Relaxed structures from a DFT study of Ga on Si's site next to interstitial H in SiGe (F-43m)

They can include metastable forms and reference structures, such as a clean host or a free molecule. Learned potentials proposed many of the starting structures, and made any amorphous part.

A periodic cell (GaGe128HSi127), relaxed in HSE06:
257
Lattice="-11.1025 11.1025 11.1025 11.1025 -11.1025 11.1025 11.1025 11.1025 -11.1025" pbc="T T T"
Ge 8.326 5.551 -5.55
Ge 5.549 8.327 -5.551
Ge 11.073 8.333 -5.58
Ge 8.319 11.107 -5.556
Ge 5.549 13.878 -5.55
Si 4.163 4.167 -4.16
Si 9.715 4.162 -4.162
Si 6.937 6.939 -4.164
Si 12.44 6.912 -4.213
Si 4.163 9.708 -4.157
Si 9.702 9.72 -4.167
Si 6.935 12.493 -4.162
Si 4.161 15.266 -4.163
Ge 2.775 2.776 -2.776
Ge 8.326 2.774 -2.773
Ge 13.88 2.773 -2.773
Ge 11.097 5.543 -2.76
Ge 5.55 5.553 -2.774
Ge 2.774 8.325 -2.773
Ge 8.322 8.329 -2.777
Ge 5.549 11.103 -2.774
Ge 2.775 13.878 -2.775
Si 4.163 1.388 -1.389
Si 15.268 1.386 -1.385
Si 12.477 4.138 -1.376
Si 1.387 4.164 -1.389
Si 6.939 4.164 -1.388
Si 4.163 6.94 -1.389
Si 9.707 6.94 -1.388
Si 1.386 9.715 -1.387
Si 6.937 9.716 -1.387
Si 4.162 12.491 -1.387
Si 1.39 15.269 -1.388
Ga 15.529 6.661 -1.124
Ge 2.776 0 -0.001
Ge 13.877 0 0.002
Ge 19.428 0 -0.001
Ge 0.001 2.775 -0.001
Ge 5.551 2.776 -0.001
Ge 11.085 2.758 0.001
Ge 16.653 2.779 0
Ge 8.324 5.549 0.003
Ge 2.773 5.557 -0.005
Ge -0.001 8.329 0.001
Ge 5.551 8.325 -0.001
Ge 11.098 8.319 0.003
Ge 2.775 11.102 0
Ge 8.324 11.104 0.001
Ge 0.006 13.884 0.001
Ge 5.549 13.879 0
Ge 2.776 16.655 0
Ge -0.001 19.429 -0.001
Ge 13.817 5.48 0.07
Si 4.164 -1.386 1.386
Si 9.713 -1.389 1.388
Si 15.264 -1.388 1.388
Si 1.389 1.391 1.384
Si 6.939 1.388 1.386
Si 12.488 1.384 1.393
Si 18.039 1.389 1.386
Si 15.251 4.129 1.423
Si -1.388 4.164 1.386
Si 4.164 4.175 1.377
Si 9.713 4.161 1.39
Si 1.387 6.941 1.387
Si 6.939 6.94 1.388
Si 12.478 6.931 1.407
Si -1.386 9.717 1.391
Si 4.162 9.711 1.384
Si 9.714 9.715 1.389
Si 1.389 12.492 1.388
Si 6.937 12.49 1.388
Si -1.387 15.266 1.388
Si 4.162 15.266 1.388
Si 1.386 18.041 1.386
Ge 8.327 -2.776 2.776
Ge 13.878 -2.775 2.776
Ge -0.006 0.005 2.769
Ge 5.551 0.001 2.773
Ge 11.1 -0.003 2.778
Ge 16.652 0 2.775
Ge 13.877 2.746 2.806
Ge 2.773 2.794 2.758
Ge 8.325 2.775 2.777
Ge 0 5.554 2.775
Ge 5.551 5.553 2.776
Ge 11.087 5.553 2.789
Ge -2.742 8.329 2.81
Ge 2.775 8.327 2.776
Ge 8.326 8.326 2.777
Ge 0.002 11.104 2.777
Ge 5.551 11.095 2.769
Ge -2.775 13.879 2.777
Ge 2.777 13.877 2.776
Ge 0 16.653 2.775
Si 4.167 1.419 4.134
Si -1.406 18.039 4.146
Si 15.265 -4.164 4.164
Si 1.383 -1.382 4.152
Si 6.939 -1.387 4.164
Si 12.489 -1.39 4.166
Si 18.037 -1.388 4.161
Si -1.391 1.391 4.161
Si 9.713 1.387 4.165
Si 15.266 1.369 4.183
Si -4.166 4.164 4.164
Si 1.388 4.17 4.16
Si 6.939 4.165 4.165
Si 12.487 4.161 4.166
Si -1.367 6.939 4.185
Si 4.164 6.941 4.163
Si 9.705 6.938 4.174
Si -4.161 9.717 4.166
Si 1.389 9.715 4.165
Si 6.939 9.714 4.162
Si -1.387 12.491 4.165
Si 4.164 12.479 4.154
Si -4.164 15.266 4.165
Si 1.388 15.264 4.164
Ge 5.553 -2.783 5.547
Ge 2.765 0.05 5.503
Ge -0.007 2.787 5.545
Ge 8.329 11.099 5.55
Ge 5.552 13.861 5.535
Ge 2.791 16.646 5.547
Ge 13.877 -5.551 5.552
Ge 11.102 -2.777 5.552
Ge 8.327 -0.001 5.554
Ge 13.876 -0.011 5.563
Ge 5.552 2.778 5.552
Ge 11.1 2.775 5.554
Ge -2.777 5.554 5.552
Ge 2.776 5.554 5.551
Ge 8.32 5.552 5.558
Ge 13.877 5.55 5.551
Ge -5.551 8.329 5.551
Ge 0.014 8.328 5.565
Ge 5.551 8.327 5.552
Ge 11.103 8.326 5.551
Ge -2.775 11.104 5.554
Ge 2.776 11.102 5.551
Ge -5.551 13.884 5.558
Ge 0.002 13.877 5.554
Si 6.958 -4.171 6.927
Si 12.489 -4.164 6.94
Si 9.714 -1.39 6.942
Si 4.176 -1.313 6.866
Si 1.381 1.404 6.933
Si 6.939 1.387 6.941
Si 12.489 1.387 6.941
Si -1.392 4.17 6.94
Si 4.164 4.166 6.938
Si 9.713 4.164 6.941
Si -4.165 6.941 6.939
Si 1.396 6.94 6.948
Si 6.935 6.94 6.943
Si 12.49 6.938 6.939
Si -6.939 9.715 6.938
Si -1.387 9.715 6.941
Si 4.164 9.715 6.94
Si 9.717 9.712 6.939
Si -4.164 12.492 6.941
Si 1.389 12.49 6.941
Si 6.943 12.486 6.937
Si 4.175 15.241 6.927
Ge 2.555 -2.542 8.107
Ge 5.62 -5.622 8.267
Ge 11.101 -5.552 8.326
Ge 8.327 -2.778 8.33
Ge -0.049 0.05 8.317
Ge 5.553 0.003 8.338
Ge 11.102 0.001 8.328
Ge -2.794 2.794 8.325
Ge 2.773 2.782 8.325
Ge 8.328 2.776 8.329
Ge -5.557 5.557 8.325
Ge -0.001 5.554 8.328
Ge 5.55 5.552 8.33
Ge 11.102 5.552 8.327
Ge -8.325 8.325 8.326
Ge -2.776 8.327 8.327
Ge 2.78 8.329 8.332
Ge 8.327 8.327 8.327
Ge -5.552 11.102 8.327
Ge -0.001 11.102 8.328
Ge 5.552 11.103 8.326
H 3.534 -3.282 9.082
Si 6.974 -6.974 9.7
Si 9.715 -4.166 9.717
Si 6.955 -1.382 9.726
Si 1.315 -1.313 9.728
Si -1.417 1.418 9.719
Si 4.162 1.396 9.714
Si 9.723 1.397 9.717
Si -4.175 4.174 9.716
Si 1.386 4.166 9.716
Si 6.939 4.164 9.715
Si -6.941 6.94 9.715
Si -1.389 6.941 9.716
Si 4.165 6.94 9.717
Si 9.714 6.939 9.714
Si -9.708 9.708 9.715
Si -4.168 9.711 9.714
Si 1.388 9.715 9.716
Si 6.939 9.715 9.714
Si -1.398 12.479 9.716
Ge 8.325 -5.552 11.103
Ge 2.786 0.003 11.105
Ge 8.338 0.013 11.101
Ge 0 2.778 11.104
Ge 5.553 2.778 11.105
Ge -2.776 5.553 11.103
Ge 2.778 5.552 11.102
Ge 8.327 5.552 11.103
Ge -5.553 8.325 11.102
Ge 0 8.327 11.103
Ge 5.549 8.328 11.101
Ge -2.783 11.095 11.103
Ge 5.626 -2.733 11.178
Si 6.982 -4.152 12.534
Si 4.174 -1.382 12.507
Si 1.389 1.387 12.491
Si 6.94 1.389 12.492
Si -1.387 4.165 12.491
Si 4.163 4.164 12.491
Si -4.164 6.94 12.491
Si 1.391 6.94 12.487
Si 6.933 6.938 12.485
Si 9.711 9.714 12.486
Ge 8.324 -8.324 13.876
Ge 5.551 -5.552 13.877
Ge 2.778 -2.778 13.879
Ge 0.002 -0.001 13.879
Ge 5.549 0.013 13.89
Ge -2.775 2.775 13.876
Ge 2.777 2.776 13.88
Ge -5.549 5.549 13.876
Ge 0.006 5.552 13.872
Ge 5.551 5.552 13.879
Ge -8.329 8.329 13.874
Ge 8.316 8.329 13.868
Si 4.165 -4.166 15.267
Si 1.39 -1.39 15.266
Si -1.387 1.387 15.265
Si 4.165 1.397 15.275
Si -4.162 4.161 15.265
Si 1.389 4.164 15.265
Si -6.94 6.941 15.259
Si -1.378 6.938 15.257
Ge -2.763 5.553 16.639
Ge 2.776 0.001 16.654
Ge 0.002 2.775 16.652
Si 1.389 1.387 18.041
Si -1.386 4.161 18.039
Ge 0.011 -0.011 19.428
Ge -2.746 2.746 19.429
Si -1.369 1.369 20.818

A periodic cell (GaGe128HSi127, charge -2), relaxed in HSE06:
257
Lattice="-11.1025 11.1025 11.1025 11.1025 -11.1025 11.1025 11.1025 11.1025 -11.1025" pbc="T T T"
Si 9.712 9.712 -9.711
Ge 8.327 8.326 -8.32
Ge 11.101 11.102 -8.323
Ge 8.326 13.877 -8.323
Si 6.934 9.711 -6.93
Si 9.71 12.486 -6.93
Ge 13.878 5.552 -5.55
Ge 11.11 8.326 -5.562
Ge 5.557 8.333 -5.526
Ge 8.324 11.1 -5.539
Si 4.192 4.167 -4.159
Si 15.268 4.168 -4.159
Si 6.96 6.927 -4.162
Si 12.489 6.937 -4.163
Si 9.745 9.719 -4.166
Si 6.943 12.521 -4.166
Si 4.161 15.265 -4.163
Ge 2.777 2.791 -2.775
Ge 8.338 2.769 -2.771
Ge 11.109 5.54 -2.775
Ge 5.567 5.554 -2.778
Ge 2.779 8.343 -2.778
Ge 8.403 8.291 -2.81
Ge 13.873 8.327 -2.77
Ge 5.515 11.179 -2.81
Ge 5.551 16.649 -2.77
H 5.746 8.522 -2.624
Si 6.652 9.429 -1.665
Si 4.163 1.398 -1.387
Si 15.27 1.385 -1.387
Si 1.366 4.142 -1.365
Si 6.943 4.163 -1.409
Si 12.495 4.156 -1.391
Ga 4.147 6.923 -1.354
Si 9.743 6.933 -1.379
Si 12.482 9.716 -1.385
Si 4.157 12.52 -1.379
Si 6.94 15.258 -1.385
Si 9.675 12.452 -1.345
Ge 8.192 10.968 -0.141
Ge 2.776 0.006 0
Ge 8.322 0.004 -0.002
Ge 13.879 0 0.003
Ge 5.549 2.792 -0.001
Ge 11.099 2.778 0.001
Ge 16.655 2.777 0.001
Ge 2.736 5.512 0.018
Ge 8.314 5.563 -0.005
Ge 13.874 5.555 -0.001
Ge 0.016 8.325 -0.001
Ge 11.096 8.34 0.019
Ge 2.787 11.09 -0.005
Ge 0.002 13.875 0.001
Ge 5.564 13.872 0.019
Ge 2.778 16.65 -0.001
Ge 0.001 19.431 0.001
Ge 5.52 8.297 0.092
Si 9.67 9.753 1.348
Si 6.977 12.446 1.348
Si 4.166 -1.385 1.385
Si 15.264 -1.389 1.395
Si 1.384 1.388 1.393
Si 6.932 1.396 1.383
Si 12.487 1.391 1.387
Si 18.038 1.386 1.392
Si -1.388 4.16 1.392
Si 4.138 4.156 1.396
Si 9.706 4.175 1.381
Si 15.264 4.169 1.383
Si 1.38 6.914 1.396
Si 12.488 6.946 1.39
Si 6.952 6.955 1.421
Si -1.38 9.709 1.383
Si 4.179 9.728 1.421
Si 1.399 12.482 1.381
Si -1.385 15.263 1.387
Si 4.17 15.264 1.39
Si 1.393 18.04 1.384
Ge 13.877 -2.778 2.784
Ge 5.552 0.003 2.777
Ge 11.095 0.001 2.769
Ge 16.653 0.001 2.782
Ge 2.78 2.762 2.791
Ge 8.325 2.78 2.773
Ge 13.879 2.782 2.771
Ge 5.55 5.545 2.771
Ge -0.014 5.556 2.791
Ge 11.1 5.554 2.776
Ge -2.773 8.328 2.777
Ge 2.769 8.326 2.771
Ge 8.354 8.335 2.782
Ge 0.004 11.101 2.773
Ge 5.559 11.131 2.782
Ge 11.086 11.092 2.759
Ge 2.778 13.876 2.776
Ge 8.316 13.862 2.759
Ge 0.006 16.655 2.771
Si 4.166 -4.163 4.165
Si 15.274 -4.155 4.178
Si 1.394 -1.392 4.158
Si 6.938 -1.387 4.163
Si 12.478 -1.383 4.156
Si 4.159 1.376 4.177
Si 9.712 1.392 4.161
Si 15.256 1.393 4.16
Si 1.384 4.16 4.165
Si 6.931 4.162 4.164
Si 12.488 4.166 4.161
Si -1.4 6.935 4.177
Si 4.163 6.939 4.157
Si 9.723 6.947 4.172
Si -4.163 9.715 4.163
Si 1.386 9.707 4.164
Si 6.942 9.718 4.156
Si -1.384 12.488 4.161
Si 4.171 12.499 4.172
Si 1.39 15.264 4.161
Si -1.384 18.032 4.16
Ge 11.095 -2.782 5.542
Ge 13.872 -0.004 5.537
Ge 16.653 2.784 5.54
Ge 2.776 5.552 5.548
Ge 8.325 5.553 5.547
Ge 5.553 8.329 5.544
Ge 2.777 11.101 5.547
Ge 8.328 11.104 5.548
Ge -2.78 16.648 5.537
Ge 13.885 -5.544 5.569
Ge 5.552 -2.775 5.554
Ge 2.772 -0.008 5.562
Ge 8.327 0.001 5.552
Ge -0.001 2.776 5.557
Ge 5.55 2.772 5.555
Ge 11.101 2.778 5.553
Ge -2.784 5.548 5.562
Ge 13.878 5.552 5.552
Ge -5.551 8.328 5.554
Ge -0.004 8.326 5.555
Ge 11.11 8.328 5.558
Ge -2.775 11.103 5.552
Ge 0.002 13.877 5.553
Ge 5.552 13.886 5.558
Si 9.722 -6.934 6.943
Si 6.943 -4.164 6.939
Si 12.494 -4.134 6.943
Si 4.162 -1.393 6.946
Si 9.719 -1.386 6.937
Si 15.253 -1.366 6.941
Si 1.386 1.388 6.948
Si 6.938 1.387 6.942
Si 12.489 1.386 6.932
Si -1.388 4.162 6.948
Si 4.163 4.165 6.94
Si 9.71 4.168 6.937
Si -4.169 6.938 6.946
Si 1.389 6.939 6.94
Si 6.938 6.942 6.936
Si 12.494 6.942 6.944
Si -6.94 9.719 6.939
Si -1.389 9.714 6.942
Si 4.166 9.714 6.936
Si 9.716 9.718 6.939
Si -4.162 12.495 6.937
Si 1.392 12.486 6.937
Si 6.942 12.492 6.939
Si -1.39 15.265 6.932
Ge 8.329 -8.326 8.327
Ge 5.553 -5.548 8.33
Ge 11.117 -5.549 8.328
Ge 8.333 -2.777 8.326
Ge -0.006 0.018 8.342
Ge 5.551 0 8.33
Ge 11.095 0.011 8.332
Ge -2.758 2.771 8.342
Ge 2.776 2.779 8.328
Ge 8.321 2.782 8.329
Ge 13.866 2.782 8.327
Ge 0.003 5.552 8.328
Ge 5.55 5.555 8.326
Ge 11.097 5.557 8.327
Ge -8.324 8.329 8.331
Ge -2.777 8.327 8.33
Ge 2.779 8.326 8.326
Ge 8.325 8.329 8.326
Ge -5.554 11.109 8.326
Ge 0.006 11.097 8.329
Ge 5.553 11.101 8.325
Ge 2.781 13.873 8.327
Si 6.942 -6.938 9.716
Si 4.162 -4.162 9.716
Si 9.724 -4.164 9.715
Si 6.942 -1.39 9.712
Si 12.489 -1.384 9.693
Si 4.161 1.388 9.717
Si 9.708 1.396 9.712
Si 1.383 4.159 9.72
Si 6.935 4.168 9.716
Si 12.482 4.169 9.712
Si -6.939 6.938 9.716
Si -1.388 6.937 9.717
Si 4.16 6.936 9.718
Si 9.711 6.943 9.716
Si -9.714 9.718 9.716
Si -4.166 9.718 9.712
Si 1.392 9.711 9.716
Si 6.931 9.707 9.716
Si -1.38 12.484 9.712
Si 9.698 12.474 9.719
Ge 11.08 -8.349 11.1
Ge 8.332 -5.55 11.103
Ge 5.551 -2.774 11.1
Ge 2.77 0.001 11.104
Ge 8.33 -0.004 11.1
Ge -0.013 2.763 11.092
Ge 5.55 2.776 11.105
Ge -2.775 5.546 11.104
Ge 2.772 5.548 11.104
Ge 8.326 5.552 11.106
Ge -5.551 8.327 11.1
Ge 0 8.326 11.105
Ge 5.546 8.322 11.107
Ge 8.315 11.091 11.105
Si 6.941 -4.16 12.487
Si 4.161 -1.389 12.487
Si 1.379 1.39 12.492
Si 6.941 1.381 12.485
Si -1.386 4.155 12.492
Si 4.162 4.164 12.495
Si -4.165 6.937 12.487
Si 1.388 6.938 12.495
Si 6.938 6.938 12.497
Si -1.395 9.717 12.485
Ge 5.551 -5.544 13.873
Ge 2.775 -2.774 13.882
Ge 5.55 -0.005 13.873
Ge 2.77 2.775 13.88
Ge 8.327 2.769 13.872
Ge -0.001 5.546 13.88
Ge -5.55 5.551 13.882
Ge 5.549 5.551 13.886
Ge -8.32 8.327 13.873
Ge -2.781 8.326 13.873
Si 6.934 -6.932 15.26
Si 4.164 -4.16 15.267
Si 1.381 -1.382 15.261
Si -1.386 1.39 15.259
Si 4.163 1.381 15.259
Si -4.158 4.157 15.261
Si 1.396 4.172 15.276
Si 6.943 4.152 15.259
Si -1.395 6.939 15.259
Ge 5.544 2.768 16.644
Ge 2.771 0.001 16.651
Ge 0 2.776 16.652
Ge -2.775 5.547 16.651
Si 1.392 1.396 18.046
Ge 0 0.003 19.429

A periodic cell (GaGe128HSi127), relaxed in DD-r2SCAN (7.7% exact exchange):
257
Lattice="-11.0769 11.0769 11.0769 11.0769 -11.0769 11.0769 11.0769 11.0769 -11.0769" pbc="T T T"
Ge 11.039 8.316 -5.576
Ge 8.306 5.538 -5.537
Ge 5.537 8.307 -5.538
Ge 8.299 11.082 -5.543
Ge 5.536 13.846 -5.537
Si 4.153 4.157 -4.15
Si 9.693 4.153 -4.152
Si 6.921 6.923 -4.154
Si 12.401 6.902 -4.213
Si 9.679 9.698 -4.158
Si 6.918 12.465 -4.152
Si 4.152 15.231 -4.153
Si 4.153 9.686 -4.146
Ge 2.769 2.769 -2.769
Ge 8.307 2.768 -2.767
Ge 13.849 2.768 -2.766
Ge 5.538 5.54 -2.767
Ge 11.073 5.533 -2.756
Ge 2.768 8.305 -2.766
Ge 8.303 8.309 -2.77
Ge 5.537 11.077 -2.768
Ge 2.769 13.846 -2.768
Si 4.154 1.385 -1.385
Si 15.233 1.383 -1.382
Si 12.452 4.134 -1.373
Si 1.384 4.154 -1.386
Si 6.923 4.154 -1.384
Si 4.153 6.924 -1.385
Si 9.685 6.924 -1.385
Si 1.384 9.692 -1.383
Si 6.921 9.694 -1.383
Si 4.152 12.462 -1.384
Si 1.387 15.234 -1.385
Ga 15.497 6.653 -1.118
Ge 2.77 0 -0.001
Ge 13.845 0 0.002
Ge 19.384 0 -0.001
Ge 0.001 2.769 -0.001
Ge 5.538 2.77 0
Ge 11.062 2.755 0
Ge 16.616 2.771 0.001
Ge 2.767 5.543 -0.004
Ge 8.306 5.536 0.003
Ge -0.001 8.309 0.002
Ge 5.538 8.306 -0.001
Ge 11.073 8.298 0.004
Ge 2.769 11.077 0
Ge 8.305 11.077 0.001
Ge 5.537 13.846 0.001
Ge 0.006 13.852 0.001
Ge 2.771 16.617 0
Ge 0 19.384 -0.001
Ge 13.795 5.47 0.068
Si 4.154 -1.383 1.383
Si 9.691 -1.386 1.385
Si 15.229 -1.385 1.385
Si 1.385 1.388 1.381
Si 6.923 1.384 1.384
Si 12.459 1.381 1.389
Si 17.998 1.385 1.384
Si 15.217 4.118 1.421
Si -1.384 4.155 1.384
Si 4.155 4.164 1.376
Si 9.691 4.152 1.387
Si 1.384 6.925 1.385
Si 6.923 6.924 1.385
Si 12.453 6.913 1.403
Si -1.382 9.695 1.388
Si 4.153 9.689 1.382
Si 9.693 9.692 1.386
Si 1.386 12.463 1.385
Si 6.922 12.461 1.386
Si -1.384 15.231 1.384
Si 4.153 15.231 1.385
Si 1.383 17.999 1.383
Ge 8.308 -2.771 2.77
Ge 13.846 -2.769 2.77
Ge -0.006 0.005 2.762
Ge 5.539 0 2.768
Ge 11.075 -0.003 2.771
Ge 16.613 0 2.769
Ge 13.845 2.74 2.8
Ge 2.767 2.786 2.754
Ge 8.306 2.768 2.771
Ge 0 5.541 2.769
Ge 5.538 5.54 2.77
Ge 11.063 5.54 2.783
Ge -2.738 8.309 2.801
Ge 2.769 8.308 2.77
Ge 8.307 8.306 2.771
Ge 0.003 11.079 2.771
Ge 5.538 11.07 2.764
Ge -2.768 13.848 2.771
Ge 2.771 13.845 2.77
Ge 0 16.615 2.768
Si 1.379 -1.379 4.141
Si 4.157 1.412 4.127
Si 4.155 12.451 4.146
Si -1.408 17.997 4.131
Si 15.229 -4.154 4.154
Si 6.924 -1.385 4.155
Si 12.461 -1.387 4.156
Si 17.995 -1.385 4.151
Si -1.388 1.388 4.152
Si 9.691 1.384 4.156
Si 15.231 1.366 4.173
Si -4.155 4.155 4.155
Si 1.385 4.159 4.151
Si 6.923 4.155 4.155
Si 12.459 4.151 4.157
Si -1.365 6.923 4.174
Si 4.154 6.924 4.154
Si 9.684 6.922 4.164
Si -4.151 9.695 4.157
Si 1.386 9.693 4.156
Si 6.923 9.691 4.153
Si -1.384 12.462 4.156
Si -4.155 15.231 4.155
Si 1.385 15.229 4.155
Ge 13.846 -5.538 5.539
Ge 5.542 -2.779 5.536
Ge 11.077 -2.77 5.539
Ge 2.76 0.045 5.495
Ge 8.308 -0.002 5.541
Ge -0.006 2.779 5.533
Ge 5.539 2.771 5.539
Ge 11.075 2.768 5.542
Ge -2.77 5.541 5.54
Ge 2.77 5.54 5.539
Ge 8.302 5.539 5.546
Ge 13.845 5.537 5.539
Ge -5.538 8.309 5.538
Ge 5.538 8.308 5.539
Ge 11.077 8.307 5.539
Ge -2.768 11.079 5.542
Ge 2.77 11.077 5.539
Ge 8.309 11.074 5.537
Ge 0.002 13.845 5.541
Ge 5.538 13.832 5.525
Ge -5.539 13.852 5.545
Ge 2.782 16.61 5.535
Ge 13.845 -0.012 5.551
Ge 0.012 8.309 5.552
Si 6.941 -4.164 6.915
Si 12.461 -4.155 6.924
Si 9.692 -1.387 6.926
Si 4.17 -1.316 6.856
Si 1.378 1.399 6.918
Si 6.924 1.384 6.925
Si 12.461 1.383 6.926
Si -1.388 4.159 6.925
Si 4.154 4.156 6.923
Si 9.691 4.154 6.925
Si -4.155 6.925 6.924
Si 1.392 6.924 6.931
Si 6.92 6.924 6.927
Si 12.462 6.922 6.923
Si -6.923 9.692 6.923
Si -1.383 9.693 6.926
Si 4.155 9.693 6.924
Si 9.694 9.69 6.923
Si -4.154 12.463 6.925
Si 1.387 12.461 6.926
Si 6.926 12.458 6.921
Si 4.165 15.211 6.915
Ge 2.543 -2.539 8.083
Ge 5.606 -5.607 8.257
Ge 11.076 -5.539 8.307
Ge 8.308 -2.772 8.311
Ge -0.045 0.045 8.299
Ge 5.542 0.003 8.32
Ge 11.076 0 8.309
Ge -2.786 2.786 8.307
Ge 2.767 2.775 8.307
Ge 8.309 2.77 8.31
Ge -5.543 5.543 8.307
Ge 0 5.54 8.309
Ge 5.537 5.539 8.31
Ge 11.077 5.539 8.308
Ge -8.305 8.305 8.307
Ge -2.77 8.308 8.308
Ge 2.773 8.309 8.312
Ge 8.308 8.308 8.308
Ge -5.539 11.077 8.308
Ge 0 11.077 8.309
Ge 5.539 11.077 8.307
H 3.47 -3.385 9.009
Si 6.959 -6.959 9.68
Si 9.693 -4.156 9.695
Si 6.94 -1.378 9.704
Si 1.316 -1.316 9.709
Si -1.412 1.412 9.697
Si 4.153 1.392 9.692
Si 9.701 1.393 9.694
Si -4.164 4.164 9.694
Si 1.383 4.156 9.694
Si 6.923 4.154 9.693
Si -6.924 6.924 9.693
Si -1.385 6.924 9.693
Si 4.154 6.923 9.693
Si 9.692 6.923 9.692
Si -9.686 9.686 9.692
Si -4.158 9.689 9.692
Si 1.385 9.693 9.694
Si 6.923 9.692 9.691
Si -1.394 12.451 9.694
Ge 8.306 -5.539 11.078
Ge 5.608 -2.724 11.148
Ge 2.78 0.003 11.081
Ge 8.32 0.013 11.076
Ge 0 2.771 11.079
Ge 5.54 2.771 11.08
Ge -2.769 5.54 11.078
Ge 2.771 5.539 11.077
Ge 8.308 5.539 11.077
Ge -5.54 8.306 11.077
Ge 0 8.308 11.078
Ge 5.535 8.309 11.074
Ge -2.775 11.07 11.077
Si 6.962 -4.142 12.501
Si 4.165 -1.378 12.479
Si 1.386 1.384 12.463
Si 6.925 1.385 12.464
Si -1.384 4.155 12.463
Si 4.153 4.154 12.462
Si -4.154 6.924 12.462
Si 1.388 6.924 12.459
Si 6.915 6.922 12.454
Si 9.689 9.692 12.458
Ge 8.305 -8.305 13.845
Ge 5.539 -5.539 13.845
Ge 2.772 -2.772 13.848
Ge 0.002 -0.002 13.847
Ge -2.768 2.768 13.845
Ge 2.771 2.77 13.848
Ge -5.536 5.536 13.845
Ge 0.006 5.539 13.841
Ge 5.538 5.539 13.847
Ge -8.309 8.309 13.842
Ge 8.294 8.31 13.833
Ge 5.537 0.013 13.859
Si 4.156 -4.156 15.233
Si 1.387 -1.387 15.231
Si -1.384 1.384 15.231
Si 4.155 1.393 15.241
Si -4.152 4.152 15.23
Si 1.386 4.154 15.23
Si -6.924 6.924 15.224
Si -1.375 6.922 15.223
Ge 2.77 0 16.616
Ge 0.003 2.768 16.614
Ge -2.757 5.54 16.602
Si 1.386 1.383 18
Si -1.382 4.151 17.998
Ge 0.012 -0.012 19.384
Ge -2.74 2.74 19.384
Si -1.366 1.366 20.77
